Relaxed surfaces of ThScSb (I4/mmm)

Miller indices refer to the conventional cell with roughly a = 4.3 Å, c = 17.1 Å. A slab's termination, or an adsorbate's site, needn't be the most stable one. Unless it was free, the lattice is the bulk crystal's, which may come from another functional.

A (001) slab with N added as an adsorbate (1 N, 8 Sb, 8 Sc and 8 Th atoms, net moment 0.1 μB), relaxed in RPBE with the first 16 atoms held:
25
Lattice="4.4361 4.4361 0 -4.4361 4.4361 0 0 0 30.229" pbc="T T F"
Th 0 0 6.867
Th 0 4.436 6.867
Sb -2.218 2.218 7.43
Sb 2.218 2.218 7.43
Sc 0 2.218 9.55
Sc -2.218 4.436 9.55
Sc 2.218 4.436 9.55
Sc 0 6.654 9.55
Sb -2.218 2.218 11.719
Sb 2.218 2.218 11.719
Th 0 0 12.656
Th 0 4.436 12.656
Th -2.218 2.218 15.073
Th 2.218 2.218 15.073
Sb 0 0 16.01
Sb 0 4.436 16.01
Sc -2.218 4.436 18.045
Sc 0 2.218 18.178
Sc 2.218 4.436 18.191
Sc 0 6.654 18.178
Sb -4.183 4.436 20.255
Sb -0.253 4.436 20.255
Th 2.218 2.608 21.34
Th 2.218 6.264 21.34
N 2.218 4.436 22.395

A (001) slab (8 Sb, 8 Sc and 8 Th atoms), relaxed in RPBE with the first 16 atoms held:
24
Lattice="4.4361 4.4361 0 -4.4361 4.4361 0 0 0 30.229" pbc="T T F"
Th 0 0 6.867
Th 0 4.436 6.867
Sb -2.218 2.218 7.43
Sb 2.218 2.218 7.43
Sc 0 2.218 9.55
Sc -2.218 4.436 9.55
Sc 2.218 4.436 9.55
Sc 0 6.654 9.55
Sb -2.218 2.218 11.719
Sb 2.218 2.218 11.719
Th 0 0 12.656
Th 0 4.436 12.656
Th -2.218 2.218 15.073
Th 2.218 2.218 15.073
Sb 0 0 16.01
Sb 0 4.436 16.01
Sc 0 2.218 18.168
Sc -2.218 4.436 18.167
Sc 2.218 4.436 18.168
Sc 0 6.654 18.168
Sb 0.001 0 20.29
Sb -0.001 4.436 20.29
Th -2.218 2.217 20.852
Th 2.218 2.219 20.852
